Relaxed structures: P-1 CaGe2O5(100) on R-3m YOF(01-12)

2 cells of CaGe2O5(100) on 3 of YOF(01-12), with [011] along [20-2-1]; the film is strained by +2.9% and +0.2% in the plane and −1.0% along its normal. The learned potential PET-MAD placed the film on the substrate, for up to three pairs of terminations. DFT then relaxed up to 6 Å on each side of the interface, with the rest of the substrate held and the rest of the film rigid, and the same atoms of each slab alone.

The interface (16 Ca, 36 F, 32 Ge, 116 O and 36 Y atoms), relaxed in r2SCAN+rVV10:
236
Lattice="3.786 6.6469 0 -7.5721 6.6469 0 0 0 51.84" pbc="T T F"
F -5.679 7.898 6.546
F -1.893 7.898 6.546
F 1.893 7.898 6.546
O -3.784 4.604 6.687
O 0.002 4.604 6.687
O -3.784 11.251 6.687
Y 0.003 2.542 7.434
Y -5.678 5.513 7.449
Y -1.892 5.513 7.449
Y 1.894 5.513 7.449
Y -3.783 9.189 7.434
Y 0.003 9.189 7.434
F 0 0.275 8.164
F -3.786 6.922 8.164
F 0 6.922 8.164
O -1.89 3.366 8.274
O 1.895 3.366 8.274
O -1.89 10.013 8.274
O -5.678 5.735 9.703
O -1.892 5.735 9.703
O 1.894 5.735 9.703
F 0.003 2.275 9.787
F -3.783 8.922 9.787
F 0.003 8.922 9.787
Y -1.893 3.607 10.491
Y 1.893 3.607 10.491
Y -1.893 10.254 10.491
Y -3.786 6.622 10.565
Y 0 6.622 10.565
Y -3.786 13.269 10.565
O -3.786 4.492 11.337
O 0 4.492 11.337
F -5.678 7.962 11.261
F -1.893 7.962 11.261
F 1.894 7.962 11.261
O -3.786 11.139 11.337
O 0 0.181 12.834
O -3.786 6.828 12.834
O 0 6.828 12.834
F -1.893 3.334 12.893
F 1.893 3.334 12.893
F -1.893 9.981 12.893
Y -3.786 4.681 13.582
Y 0 4.681 13.582
Y -3.786 11.328 13.582
Y -5.679 7.712 13.684
Y -1.893 7.712 13.684
Y 1.893 7.712 13.684
F 0 2.412 14.372
O -5.679 5.566 14.431
O -1.893 5.566 14.431
O 1.893 5.566 14.431
F -3.786 9.059 14.372
F 0 9.059 14.372
O -5.679 7.906 15.931
O -1.893 7.906 15.931
O 1.893 7.906 15.931
F -3.786 4.412 15.99
F 0 4.412 15.99
F -3.786 11.059 15.99
Y -5.679 5.76 16.678
Y -1.893 5.76 16.678
Y 1.893 5.76 16.678
Y 0 2.143 16.78
Y -3.786 8.79 16.78
Y 0 8.79 16.78
F -1.893 3.49 17.468
F 1.893 3.49 17.468
O -3.786 6.644 17.527
O 0 6.644 17.527
F -1.893 10.137 17.468
O -3.786 13.291 17.527
O -0.008 2.334 19.036
O -3.807 8.992 19.028
O 0.03 8.985 19.026
F -5.672 5.496 19.103
F -1.885 5.476 19.099
F 1.878 5.499 19.086
Y -0.004 0.19 19.804
Y 0.02 6.828 19.768
Y -3.8 6.857 19.754
Y -1.898 9.881 19.839
Y -1.872 3.21 19.901
Y -5.697 9.871 19.927
O -1.87 7.737 20.54
F -3.757 4.537 20.588
F 0.012 4.555 20.624
O -5.708 7.741 20.645
F -3.833 11.221 20.57
O 1.899 7.709 20.688
F -3.792 6.636 22.023
O -1.927 10.096 22.054
O -1.864 3.38 22.168
O 1.893 3.381 22.212
F -0.013 6.563 22.194
F -3.753 13.181 22.246
Y -1.879 7.902 22.731
Y -3.796 4.289 22.894
Y -5.628 7.882 22.915
Y 1.853 7.888 22.936
Y -3.786 10.93 23.022
Y -0.033 4.276 23.099
F -2.069 5.759 23.551
F 1.84 5.641 23.717
F -5.434 5.696 23.658
O -0.1 8.873 23.745
O -3.665 8.713 23.795
O 0.018 2.056 23.887
O -0.771 4.365 25.23
O -3.338 11.031 25.189
Ca -2.571 8.961 25.845
Ca -0.3 2.327 26.148
O -2.766 6.578 26.324
Ge -1.295 5.536 26.395
O 2.899 6.679 26.42
Ge -3.297 12.203 26.444
O -5.671 6.582 26.587
O -0.004 6.67 26.68
O -4.198 8.572 27.343
O 1.543 8.599 27.37
Ge -4.131 6.671 27.656
Ge 1.53 6.72 27.697
O -1.564 4.404 27.753
O -3.444 11.055 27.806
O -4.153 4.823 27.983
O 1.531 4.824 27.988
Ge -3.077 3.362 28.079
Ge -4.956 10.018 28.107
O -1.005 9.137 28.235
O 0.894 2.478 28.272
O -2.744 6.931 29.063
O 2.942 6.922 29.111
O -5.39 6.761 29.286
O 0.293 6.783 29.312
Ge -1.194 7.744 29.311
Ge -6.864 7.724 29.356
Ca -0.159 4.346 29.529
Ca -2.023 10.962 29.542
O -2.538 3.086 29.799
O -4.429 9.703 29.813
O 0.386 1.883 30.917
O -1.517 8.525 30.897
Ca -3.822 7.423 31.12
Ca 1.857 7.423 31.12
Ge -2.893 3.971 31.261
O -4.352 4.955 31.313
O 1.327 4.955 31.313
Ge -4.786 10.618 31.261
O -1.433 4.924 31.499
O -3.326 11.571 31.499
O -5.639 6.864 32.434
O 0.04 6.864 32.434
O -4.927 9.291 32.414
O 0.752 9.291 32.414
Ge 0.967 1.745 32.781
Ge -5.658 5.069 32.781
Ge 0.021 5.069 32.781
Ge -0.926 8.392 32.781
O -0.71 0.847 33.148
O 0.002 3.273 33.128
O -2.603 7.494 33.148
O -1.891 9.92 33.128
O -4.204 5.213 34.062
O 1.475 5.213 34.062
O -1.285 5.183 34.248
O -3.178 11.83 34.248
Ge -2.744 6.166 34.3
Ge 2.935 6.166 34.3
Ca -1.816 2.715 34.441
Ca -3.709 9.362 34.441
O -6.02 8.215 34.63
O -0.341 8.215 34.63
O -3.121 7 35.816
O 2.558 7 35.816
Ca -5.433 5.853 36.005
Ca 0.247 5.853 36.005
Ge 1.175 2.401 36.146
Ge -0.718 9.048 36.146
O -0.284 3.385 36.197
O -2.177 10.032 36.197
O -3.044 3.354 36.384
O -4.937 10.001 36.384
O -1.571 5.295 37.319
O -6.538 7.721 37.298
O -0.859 7.721 37.298
O -3.464 11.942 37.319
Ge -1.59 3.499 37.665
Ge -2.537 6.822 37.665
Ge 3.142 6.822 37.665
Ge -3.483 10.146 37.665
O -1.608 1.703 38.012
O -4.214 5.924 38.032
O 1.465 5.924 38.032
O -3.501 8.35 38.012
O -0.136 3.643 38.946
O -2.029 10.29 38.946
O -2.896 3.613 39.133
O -4.789 10.26 39.133
Ge -4.355 4.597 39.185
Ge 1.324 4.597 39.185
Ca -5.319 7.793 39.325
Ca 0.36 7.792 39.325
O -1.952 6.645 39.514
O 3.727 6.645 39.514
O -4.718 5.484 40.642
O 0.961 5.484 40.642
Ca -1.415 4.162 40.913
Ca -3.309 10.809 40.913
Ge -0.377 0.806 41.092
O -1.854 1.763 41.142
Ge -2.27 7.453 41.092
O -3.747 8.41 41.142
O -6.397 8.256 41.36
O -0.718 8.256 41.36
O -2.453 6.048 42.175
O 3.226 6.048 42.175
Ge -4.19 5.162 42.344
Ge 1.489 5.162 42.344
O -3.103 3.718 42.479
O -4.996 10.365 42.479
O -0.026 4.151 42.679
O -1.919 10.798 42.679
Ge -5.013 8.497 42.814
Ge 0.666 8.497 42.814
O -4.949 6.599 43.103
O 0.73 6.599 43.103
O -1.575 1.917 43.823
O -3.469 8.564 43.823
Ge -0.239 3.035 44.107
O -6.417 8.524 44.084
O -0.738 8.524 44.084
Ge -2.132 9.681 44.107
Ca -6.829 6.081 44.2
Ca -1.15 6.081 44.2
O -0.507 4.244 45.279
O -2.4 10.89 45.279

The strained slab of P-1 CaGe2O5(100) alone (16 Ca, 32 Ge and 80 O atoms), relaxed in r2SCAN+rVV10:
128
Lattice="3.786 6.6469 0 -7.5721 6.6469 0 0 0 33.6" pbc="T T F"
O -1.079 4.314 6.749
O -2.972 10.961 6.749
Ca -0.415 2.458 7.786
Ca -2.308 9.105 7.785
Ge -1.331 5.522 7.922
O -2.733 6.671 7.935
O 2.946 6.67 7.935
Ge -3.224 12.169 7.922
O -5.671 6.637 8.202
O 0.008 6.637 8.202
O -4.175 8.606 8.922
O 1.504 8.606 8.922
Ge -4.127 6.701 9.21
Ge 1.552 6.701 9.21
O -1.545 4.422 9.36
O -3.438 11.069 9.36
O -4.148 4.83 9.531
O 1.531 4.83 9.531
Ge -3.053 3.394 9.671
Ge -4.946 10.041 9.671
O 0.887 2.497 9.83
O -1.006 9.144 9.83
O -2.748 6.945 10.653
O 2.931 6.945 10.653
O -5.387 6.783 10.871
O 0.292 6.783 10.872
Ge -6.868 7.736 10.909
Ge -1.189 7.736 10.909
Ca -0.137 4.373 11.111
Ca -2.03 11.02 11.111
O -2.543 3.079 11.382
O -4.436 9.726 11.382
O 0.381 1.884 12.483
O -1.512 8.531 12.483
Ca -3.82 7.432 12.696
Ca 1.859 7.432 12.696
Ge -2.891 3.98 12.837
Ge -4.784 10.627 12.837
O -4.35 4.964 12.889
O 1.329 4.964 12.889
O -1.431 4.933 13.075
O -3.324 11.58 13.075
O -5.637 6.873 14.01
O 0.042 6.873 14.01
O -4.925 9.3 13.989
O 0.754 9.3 13.989
Ge 0.969 1.754 14.356
Ge -5.656 5.077 14.356
Ge 0.023 5.077 14.356
Ge -0.924 8.401 14.356
O -0.708 0.856 14.724
O 0.005 3.282 14.704
O -2.601 7.503 14.724
O -1.889 9.929 14.704
O -4.202 5.222 15.637
O 1.477 5.222 15.637
O -1.283 5.192 15.824
O -3.176 11.839 15.824
Ge -2.742 6.175 15.876
Ge 2.937 6.175 15.876
Ca -1.813 2.724 16.016
Ca -3.707 9.371 16.016
O -6.018 8.223 16.205
O -0.339 8.223 16.205
O -3.119 7.009 17.392
O 2.56 7.009 17.392
Ca -5.43 5.862 17.581
Ca 0.249 5.862 17.581
Ge 1.177 2.41 17.722
Ge -0.716 9.057 17.722
O -0.282 3.394 17.773
O -2.175 10.041 17.773
O -3.042 3.363 17.96
O -4.934 10.01 17.96
O -1.569 5.304 18.895
O -6.536 7.73 18.874
O -0.857 7.73 18.874
O -3.462 11.951 18.895
Ge -1.588 3.508 19.241
Ge -2.534 6.831 19.241
Ge 3.144 6.831 19.241
Ge -3.481 10.155 19.241
O -1.606 1.712 19.588
O -4.212 5.933 19.608
O 1.467 5.933 19.608
O -3.499 8.359 19.588
O -0.134 3.652 20.522
O -2.027 10.299 20.522
O -2.894 3.622 20.708
O -4.787 10.269 20.708
Ge -4.353 4.606 20.761
Ge 1.326 4.606 20.761
Ca -5.317 7.801 20.901
Ca 0.362 7.801 20.901
O -1.95 6.654 21.09
O 3.729 6.654 21.09
O -4.716 5.493 22.218
O 0.964 5.493 22.218
Ca -1.413 4.171 22.489
Ca -3.306 10.818 22.489
Ge -0.374 0.815 22.668
O -1.852 1.772 22.718
Ge -2.267 7.462 22.668
O -3.745 8.419 22.718
O -6.395 8.265 22.936
O -0.716 8.265 22.936
O -2.451 6.057 23.751
O 3.228 6.057 23.751
Ge -4.188 5.171 23.92
Ge 1.491 5.171 23.92
O -3.101 3.727 24.055
O -4.994 10.374 24.055
O -0.024 4.16 24.255
O -1.917 10.807 24.255
Ge -5.011 8.506 24.39
Ge 0.668 8.506 24.39
O -4.947 6.608 24.679
O 0.732 6.608 24.679
O -1.573 1.926 25.399
O -3.466 8.573 25.399
Ge -0.237 3.043 25.683
O -6.415 8.533 25.66
O -0.736 8.533 25.66
Ge -2.13 9.69 25.683
Ca -6.827 6.09 25.776
Ca -1.148 6.09 25.776
O -0.505 4.253 26.854
O -2.398 10.899 26.854

The interface (16 Ca, 36 F, 32 Ge, 116 O and 36 Y atoms), relaxed in r2SCAN+rVV10:
236
Lattice="3.786 6.6469 0 -7.5721 6.6469 0 0 0 51.2" pbc="T T F"
F -5.679 7.898 6.653
F -1.893 7.898 6.653
F 1.893 7.898 6.653
O -3.784 4.604 6.794
O 0.002 4.604 6.794
O -3.784 11.251 6.794
Y 0.003 2.542 7.541
Y -3.783 9.189 7.541
Y 0.003 9.189 7.541
Y -5.678 5.513 7.556
Y -1.892 5.513 7.556
Y 1.894 5.513 7.556
F 0 0.275 8.271
F -3.786 6.922 8.271
F 0 6.922 8.271
O -1.89 3.366 8.381
O 1.895 3.366 8.381
O -1.89 10.013 8.381
O -5.678 5.735 9.81
O -1.892 5.735 9.81
O 1.894 5.735 9.81
F 0.003 2.275 9.894
F -3.783 8.922 9.894
F 0.003 8.922 9.894
Y -1.893 3.607 10.598
Y 1.893 3.607 10.598
Y -1.893 10.254 10.598
Y -3.786 6.622 10.672
Y 0 6.622 10.672
Y -3.786 13.269 10.672
O -3.786 4.492 11.444
O 0 4.492 11.444
F -5.678 7.962 11.367
F -1.893 7.962 11.367
F 1.894 7.962 11.367
O -3.786 11.139 11.444
O 0 0.181 12.941
O -3.786 6.828 12.941
O 0 6.828 12.941
F -1.893 3.334 13
F 1.893 3.334 13
F -1.893 9.981 13
Y -3.786 4.681 13.688
Y 0 4.681 13.688
Y -3.786 11.328 13.688
Y -5.679 7.712 13.791
Y -1.893 7.712 13.791
Y 1.893 7.712 13.791
F 0 2.412 14.479
O -5.679 5.566 14.538
O -1.893 5.566 14.538
O 1.893 5.566 14.538
F -3.786 9.059 14.479
F 0 9.059 14.479
O -5.679 7.906 16.038
O -1.893 7.906 16.038
O 1.893 7.906 16.038
F -3.786 4.412 16.097
F 0 4.412 16.097
F -3.786 11.059 16.097
Y -5.679 5.76 16.785
Y -1.893 5.76 16.785
Y 1.893 5.76 16.785
Y 0 2.143 16.887
Y -3.786 8.79 16.887
Y 0 8.79 16.887
F -1.893 3.49 17.575
F 1.893 3.49 17.575
O -3.786 6.644 17.634
O 0 6.644 17.634
F -1.893 10.137 17.575
O -3.786 13.291 17.634
O -3.795 8.988 19.136
O 0.022 8.975 19.136
O -0.009 2.347 19.154
F -5.65 5.48 19.197
F -1.889 5.478 19.182
F 1.854 5.492 19.213
Y -3.785 6.835 19.828
Y -0.005 0.17 19.896
Y 0.004 6.846 19.861
Y -1.889 3.197 20.024
Y -5.669 9.889 20.04
Y -1.905 9.895 20.016
F -3.724 4.486 20.7
O -5.685 7.714 20.684
O -1.894 7.718 20.657
F -3.788 11.221 20.663
F -0.084 4.593 20.768
O 1.904 7.718 20.785
F -3.79 6.449 22.123
O -1.856 10.069 22.249
O 1.831 3.44 22.28
F 3.739 6.587 22.325
F 0.045 6.653 22.286
O -1.893 3.298 22.391
Y -1.977 7.845 22.841
Y -5.612 7.791 22.876
Y 1.931 7.821 23.019
Y -3.783 4.355 23.119
Y -0.022 4.406 23.129
Y -3.802 10.776 23.459
F -1.913 5.679 23.597
O -3.79 8.611 23.575
F -5.585 5.692 23.735
F 1.807 5.716 23.843
O 0.228 2.016 24.017
O -0.276 8.7 24.037
O -0.412 4.029 25.438
O -5.16 10.155 25.446
O -2.401 10.292 25.351
Ge 0.823 2.757 25.548
O -3.329 3.972 25.571
Ge -0.844 9.431 25.573
O -3.855 12.338 26.314
O -1.833 5.856 26.471
O 0.782 1.518 26.749
Ge -1.782 4.054 26.74
O -1.078 8.279 26.819
Ge -3.669 10.549 26.776
O -1.784 2.089 26.886
Ge 3.018 7.162 27.105
Ge -2.632 7.231 27.211
O -3.65 8.731 27.182
O -4.315 6.429 27.443
O 1.335 6.425 27.416
O -0.391 4.119 28.123
O -2.285 10.83 28.097
O -3.074 3.975 28.289
O -5.001 10.608 28.271
Ge -4.529 4.988 28.389
Ge 1.128 4.983 28.382
Ca -5.401 8.183 28.567
Ca 0.339 8.211 28.561
O -0.169 0.318 28.841
O -2.012 6.973 28.907
O -4.865 5.668 30.001
O 0.824 5.678 29.992
Ca -1.508 4.633 30.135
Ca -3.401 11.265 30.129
Ge -0.524 1.164 30.36
O -1.971 2.152 30.351
Ge -2.41 7.834 30.392
O -3.872 8.802 30.359
O 0.942 2.094 30.547
O -0.945 8.768 30.557
O -3.288 4.039 31.484
O -2.576 6.465 31.464
O 3.103 6.465 31.464
O -5.181 10.686 31.484
Ge -4.253 5.567 31.831
Ge 1.426 5.567 31.831
Ge -5.199 8.89 31.831
Ge 0.48 8.89 31.831
O -0.251 4.668 32.198
O -5.218 7.094 32.178
O 0.461 7.094 32.178
O -2.144 11.315 32.198
O -1.852 2.387 33.112
O -3.745 9.034 33.112
O 1.067 2.357 33.298
O -0.826 9.004 33.298
Ge -0.392 3.341 33.35
Ge -2.285 9.988 33.35
Ca -7.036 6.537 33.491
Ca -1.357 6.537 33.491
O -3.668 5.389 33.68
O 2.01 5.389 33.68
O -0.77 4.175 34.866
O -2.663 10.822 34.866
Ca -3.081 3.028 35.055
Ca -4.974 9.675 35.055
Ge -4.045 6.223 35.196
Ge 1.634 6.223 35.196
O -5.504 7.207 35.248
O 0.175 7.207 35.248
O -2.585 7.176 35.434
O 3.094 7.176 35.434
O -4.186 4.896 36.348
O 1.493 4.896 36.348
O 0.78 2.469 36.369
O -1.113 9.116 36.369
Ge -0.185 3.997 36.715
Ge -6.81 7.32 36.715
Ge -1.131 7.32 36.715
Ge -2.078 10.644 36.715
O -1.862 3.099 37.083
O -1.15 5.525 37.062
O -3.755 9.745 37.083
O -3.043 12.172 37.062
O -5.356 7.465 37.996
O 0.323 7.465 37.996
O -0.544 0.788 38.183
Ge -2.003 1.771 38.235
O -2.437 7.435 38.183
Ge -3.896 8.418 38.235
Ca -2.968 4.967 38.375
Ca 2.711 4.967 38.375
O 0.4 3.819 38.564
O -1.493 10.466 38.564
O -2.348 2.589 39.759
O -4.241 9.236 39.759
Ca -6.594 8.129 39.934
Ca -0.915 8.129 39.934
Ge 0.033 4.67 40.064
O -1.434 5.634 40.124
Ge -1.86 11.316 40.064
O -3.327 12.281 40.124
O -4.212 5.66 40.308
O 1.467 5.66 40.308
O -0.112 3.341 41.191
O -2.005 9.988 41.191
O -0.808 0.875 41.35
O -2.701 7.522 41.35
Ge -2.735 5.726 41.557
Ge 2.944 5.726 41.557
Ge -1.789 2.458 41.678
Ge -3.682 9.105 41.678
O -2.883 3.971 41.881
O -5.357 8.14 41.906
O 0.322 8.14 41.906
O -4.776 10.617 41.881
O -1.376 5.87 42.915
O -3.269 12.517 42.915
Ge -5.622 6.895 43.133
Ge 0.057 6.895 43.133
Ca 1.031 3.308 43.202
Ca -0.862 9.955 43.202
O -4.189 5.86 43.263
O 1.49 5.86 43.263
O -1.2 2.489 43.402
O -3.093 9.135 43.402
Ca -2.647 7.276 44.327
Ca 3.032 7.276 44.327
O -6.117 7.865 44.507
O -0.437 7.865 44.507

The strained slab of P-1 CaGe2O5(100) alone (16 Ca, 32 Ge and 80 O atoms), relaxed in r2SCAN+rVV10:
128
Lattice="3.786 6.6469 0 -7.5721 6.6469 0 0 0 33.6" pbc="T T F"
O -0.949 3.848 7.178
O -2.842 10.495 7.178
O -3.801 3.882 7.51
O 1.878 3.882 7.509
Ge 0.378 3.3 8.113
Ge -1.515 9.947 8.113
O -2.095 5.86 8.303
O -3.988 12.507 8.303
Ge -2.277 4.074 8.362
Ge -4.17 10.72 8.362
O 0.621 1.619 8.493
O -1.272 8.266 8.493
O -1.902 2.228 8.985
Ge -2.774 7.331 9.006
Ge 2.905 7.331 9.006
O -3.795 8.875 8.985
O -4.429 6.556 9.429
O 1.25 6.556 9.429
O 0.058 3.979 9.824
O -1.835 10.626 9.824
O -2.928 4.14 10.23
O -4.82 10.787 10.23
Ge -4.387 5.112 10.373
Ge 1.292 5.112 10.373
Ca -5.526 8.332 10.388
Ca 0.153 8.332 10.388
O -0.189 0.421 10.731
O -2.082 7.068 10.731
O -4.93 5.647 11.944
O 0.749 5.647 11.944
Ca -1.451 4.558 12.027
Ca -3.344 11.204 12.027
Ge -0.551 1.179 12.273
O -2.018 2.147 12.252
Ge -2.444 7.825 12.273
O -3.911 8.794 12.252
O 0.901 2.134 12.48
O -0.992 8.781 12.48
O -3.294 4.041 13.392
O -2.582 6.467 13.372
O 3.097 6.467 13.372
O -5.187 10.688 13.392
Ge -4.26 5.568 13.739
Ge 1.419 5.568 13.739
Ge -5.206 8.892 13.739
Ge 0.473 8.892 13.739
O -0.258 4.67 14.106
O -5.224 7.096 14.086
O 0.455 7.096 14.086
O -2.151 11.317 14.106
O -1.859 2.389 15.02
O -3.752 9.036 15.02
O 1.06 2.359 15.206
O -0.833 9.006 15.206
Ge -0.399 3.343 15.258
Ge -2.292 9.989 15.258
Ca -7.043 6.538 15.399
Ca -1.363 6.538 15.399
O -3.675 5.391 15.588
O 2.004 5.391 15.588
O -0.776 4.176 16.774
O -2.669 10.823 16.774
Ca -3.087 3.03 16.963
Ca -4.98 9.676 16.963
Ge -4.052 6.224 17.104
Ge 1.627 6.224 17.104
O -5.511 7.208 17.156
O 0.168 7.208 17.156
O -2.591 7.177 17.342
O 3.088 7.178 17.342
O 0.774 2.471 18.277
O -4.193 4.897 18.256
O 1.486 4.897 18.256
O -1.119 9.118 18.277
Ge -0.191 3.999 18.623
Ge -6.817 7.322 18.623
Ge -1.138 7.322 18.623
Ge -2.084 10.646 18.623
O -1.869 3.1 18.991
O -1.156 5.526 18.97
O -3.762 9.747 18.991
O -3.049 12.173 18.97
O -5.362 7.466 19.904
O 0.317 7.466 19.904
O -0.55 0.789 20.09
Ge -2.01 1.773 20.143
O -2.443 7.436 20.09
Ge -3.903 8.42 20.143
Ca -2.974 4.969 20.283
Ca 2.705 4.969 20.283
O 0.393 3.821 20.472
O -1.5 10.468 20.472
O -2.355 2.591 21.666
O -4.248 9.237 21.666
Ca -6.601 8.13 21.841
Ca -0.922 8.13 21.841
Ge 0.026 4.671 21.971
O -1.441 5.636 22.032
Ge -1.867 11.318 21.971
O -3.334 12.283 22.032
O -4.219 5.661 22.216
O 1.46 5.661 22.216
O -0.119 3.343 23.099
O -2.012 9.99 23.099
O -0.815 0.876 23.258
O -2.708 7.523 23.258
Ge -2.742 5.727 23.465
Ge 2.937 5.727 23.465
Ge -1.796 2.46 23.585
Ge -3.689 9.107 23.585
O -2.89 3.972 23.789
O -5.363 8.142 23.814
O 0.316 8.142 23.814
O -4.783 10.619 23.789
O -1.383 5.872 24.822
O -3.276 12.518 24.822
Ge -5.629 6.896 25.041
Ge 0.05 6.896 25.041
Ca 1.025 3.31 25.11
Ca -0.868 9.957 25.11
O -4.196 5.862 25.17
O 1.483 5.862 25.17
O -1.207 2.49 25.309
O -3.1 9.137 25.309
Ca -2.654 7.278 26.235
Ca 3.026 7.278 26.235
O -6.123 7.866 26.414
O -0.444 7.866 26.414

The interface (16 Ca, 36 F, 32 Ge, 116 O and 36 Y atoms), relaxed in r2SCAN+rVV10:
236
Lattice="3.786 6.6469 0 -7.5721 6.6469 0 0 0 51.2" pbc="T T F"
F -5.679 7.898 6.64
F -1.893 7.898 6.64
F 1.893 7.898 6.64
O -3.784 4.604 6.782
O 0.002 4.604 6.782
O -3.784 11.251 6.782
Y 0.003 2.542 7.528
Y -5.678 5.513 7.544
Y -1.892 5.513 7.544
Y 1.894 5.513 7.544
Y -3.783 9.189 7.528
Y 0.003 9.189 7.528
F 0 0.275 8.259
F -3.786 6.922 8.259
F 0 6.922 8.259
O -1.89 3.366 8.368
O 1.895 3.366 8.368
O -1.89 10.013 8.368
O -5.678 5.735 9.798
O -1.892 5.735 9.798
O 1.894 5.735 9.798
F 0.003 2.275 9.882
F -3.783 8.922 9.882
F 0.003 8.922 9.882
Y -1.893 3.607 10.585
Y 1.893 3.607 10.585
Y -1.893 10.254 10.585
Y -3.786 6.622 10.659
Y 0 6.622 10.659
Y -3.786 13.269 10.659
O -3.786 4.492 11.431
O 0 4.492 11.431
F -5.678 7.962 11.355
F -1.893 7.962 11.355
F 1.894 7.962 11.355
O -3.786 11.139 11.431
O 0 0.181 12.929
O -3.786 6.828 12.929
O 0 6.828 12.929
F -1.893 3.334 12.988
F 1.893 3.334 12.988
F -1.893 9.981 12.988
Y -3.786 4.681 13.676
Y 0 4.681 13.676
Y -3.786 11.328 13.676
Y -5.679 7.712 13.778
Y -1.893 7.712 13.778
Y 1.893 7.712 13.778
F 0 2.412 14.466
O -5.679 5.566 14.526
O -1.893 5.566 14.526
O 1.893 5.566 14.526
F -3.786 9.059 14.466
F 0 9.059 14.466
O -5.679 7.906 16.025
O -1.893 7.906 16.025
O 1.893 7.906 16.025
F -3.786 4.412 16.084
F 0 4.412 16.084
F -3.786 11.059 16.084
Y -5.679 5.76 16.773
Y -1.893 5.76 16.773
Y 1.893 5.76 16.773
Y 0 2.143 16.875
Y -3.786 8.79 16.875
Y 0 8.79 16.875
F -1.893 3.49 17.563
F 1.893 3.49 17.563
O -3.786 6.644 17.622
O 0 6.644 17.622
F -1.893 10.137 17.563
O -3.786 13.291 17.622
O -0.012 2.336 19.122
O -3.772 8.97 19.122
O -0.001 8.969 19.117
F -5.661 5.494 19.201
F -1.926 5.503 19.18
F 1.897 5.516 19.186
Y -0.013 0.186 19.842
Y -3.753 6.853 19.845
Y -0.004 6.836 19.903
Y -1.888 3.221 19.96
Y -1.9 9.84 19.993
Y -5.695 9.929 20.011
F -0.039 4.587 20.622
O -5.675 7.761 20.637
F -3.779 11.157 20.622
F -3.796 4.494 20.677
O -1.853 7.712 20.794
O 1.876 7.742 20.759
F -3.796 13.13 22.142
O -1.865 3.473 22.22
F -3.744 6.47 22.175
O 1.813 3.612 22.289
O -1.918 10.076 22.254
F 0.105 6.415 22.501
Y -5.685 7.764 22.78
Y -3.83 4.312 22.987
Y 1.957 7.912 22.983
Y -1.946 7.931 23.111
Y -3.772 10.913 23.138
Y -0.154 4.214 23.233
O -3.948 8.691 23.614
O 0.166 2.059 23.745
F -5.66 5.679 23.737
O 0.036 8.844 23.674
F -2.021 5.708 24
F 2.388 5.976 24.201
O -1.505 3.459 25.37
Ca -5.729 9.398 25.427
O -3.671 10.563 25.407
O -1.897 8.139 25.748
Ca 0.085 9.23 25.859
O -4.201 4.663 26.303
O 1.193 4.581 26.407
Ca -2.102 5.66 26.434
Ca 3.227 5.886 26.447
Ge -3.054 9.258 26.443
O 0.473 1.489 26.694
Ge -0.966 2.511 26.754
O -4.409 8.184 26.851
O 1.594 7.896 27.014
O -5.942 6.155 27.835
O -0.269 6.232 27.847
O -2.562 10.173 27.865
O -0.856 3.7 28.027
Ge -4.863 4.687 27.993
Ge 0.801 4.602 28.17
Ge -5.783 7.931 28.184
O 0.028 9.595 28.251
Ge 0.058 7.84 28.455
O -3.161 5.521 28.552
O 2.482 5.514 28.587
O -5.77 9.719 28.561
O 0.359 1.145 29.495
O -1.532 7.812 29.522
O -4.454 7.804 29.64
Ge -3.002 6.832 29.715
Ge 2.73 6.809 29.733
O 1.264 7.798 29.8
Ca -3.903 10.251 29.799
Ca -2.116 3.74 29.907
O -5.335 4.707 29.997
O 0.269 4.835 30.066
O -2.632 5.976 31.228
O 3.047 5.976 31.228
Ca -6 7.123 31.416
Ca -0.321 7.123 31.416
Ge 0.644 3.928 31.557
O -5.47 9.591 31.609
O 0.21 9.591 31.609
Ge -1.249 10.575 31.557
O -0.817 2.975 31.796
O -2.71 9.622 31.796
O -4.894 5.255 32.71
O 0.785 5.255 32.71
O -4.182 7.682 32.73
O 1.497 7.682 32.73
Ge -2.271 2.831 33.077
Ge -3.217 6.154 33.077
Ge 2.462 6.154 33.077
Ge -4.164 9.478 33.077
O -2.252 4.626 33.424
O -7.219 7.053 33.444
O -1.54 7.053 33.444
O -4.145 11.273 33.424
O -5.618 9.333 34.358
O 0.061 9.333 34.358
O -0.965 2.716 34.544
O -2.858 9.363 34.544
Ge 0.494 1.733 34.596
Ge -1.399 8.38 34.596
Ca -0.434 5.184 34.737
Ca -2.327 11.831 34.737
O -3.801 6.332 34.926
O 1.878 6.332 34.926
O -6.7 7.546 36.112
O -1.021 7.546 36.112
Ca -4.389 8.693 36.301
Ca 1.29 8.693 36.301
Ge -3.424 5.498 36.442
Ge 2.255 5.498 36.442
O -1.966 4.514 36.494
O -3.859 11.161 36.494
O -4.885 4.545 36.68
O 0.794 4.545 36.68
O -0.678 2.604 37.615
O -3.283 6.825 37.594
O 2.396 6.825 37.594
O -2.571 9.251 37.615
Ge 0.287 1.077 37.961
Ge -0.66 4.4 37.961
Ge -1.606 7.724 37.961
Ge -2.553 11.047 37.961
O -6.32 6.196 38.308
O -0.641 6.196 38.308
O -5.608 8.622 38.329
O 0.071 8.622 38.329
O -2.114 4.256 39.242
O -4.007 10.903 39.242
Ge -3.58 3.324 39.438
Ge -5.473 9.97 39.438
O 0.64 4.303 39.451
O -1.253 10.95 39.451
Ca -4.476 6.709 39.679
Ca 1.203 6.709 39.679
O -0.385 1.154 39.757
O -2.278 7.801 39.757
O -5.121 9.193 40.972
O 0.558 9.193 40.972
Ge 0.157 0.605 41.324
Ca -0.982 3.816 41.321
Ge -1.736 7.252 41.324
Ca -2.875 10.463 41.321
O -5.95 6.287 41.485
O -0.271 6.287 41.485
O -2.97 6.116 41.863
O 2.709 6.116 41.863
O 0.11 2.04 42.279
O -1.783 8.687 42.279
O -4.928 4.364 42.722
O 0.751 4.364 42.722
Ge -5.808 9.468 42.701
Ge -0.129 9.468 42.701
O -2.41 3.758 43.209
O -4.303 10.405 43.209
Ge -5.322 6.219 43.347
Ge 0.357 6.219 43.347
O -5.131 8.008 43.423
O 0.548 8.008 43.423
Ge -2.66 5.441 43.572
Ge 3.019 5.441 43.572
O -6.841 6.015 44.2
O -1.162 6.015 44.2
O -3.981 5.994 44.514
O 1.698 5.994 44.514
